Relaxed surfaces of PtSn4 (Ccce)

Miller indices refer to the conventional cell with roughly a = 6.4 Å, b = 11.4 Å, c = 6.4 Å. A slab's termination, or an adsorbate's site, needn't be the most stable one. Unless it was free, the lattice is the bulk crystal's, which may come from another functional.

A (010) slab (6 Pt and 24 Sn atoms), relaxed in r2SCAN:
30
Lattice="6.4643 0 0 0 6.4347 0 0 0 28.6951" pbc="T T F"
Sn 5.357 0.522 7.217
Sn 1.107 2.695 7.217
Sn 4.34 3.74 7.217
Sn 2.125 5.912 7.217
Pt 3.232 1.609 8.774
Pt 0 4.826 8.774
Sn 1.049 0.575 10.058
Sn 5.416 2.643 10.058
Sn 2.184 3.792 10.058
Sn 4.281 5.86 10.058
Sn 2.149 0.554 12.91
Sn 4.316 2.663 12.91
Sn 1.083 3.771 12.91
Sn 5.381 5.881 12.91
Pt 0 1.609 14.348
Pt 3.232 4.826 14.348
Sn 4.316 0.554 15.785
Sn 2.149 2.663 15.785
Sn 5.381 3.771 15.785
Sn 1.083 5.881 15.785
Sn 5.416 0.575 18.638
Sn 1.049 2.643 18.638
Sn 4.281 3.792 18.638
Sn 2.184 5.86 18.638
Pt 3.232 1.609 19.921
Pt 0 4.826 19.921
Sn 1.107 0.522 21.478
Sn 5.357 2.695 21.478
Sn 2.125 3.74 21.478
Sn 4.34 5.912 21.478
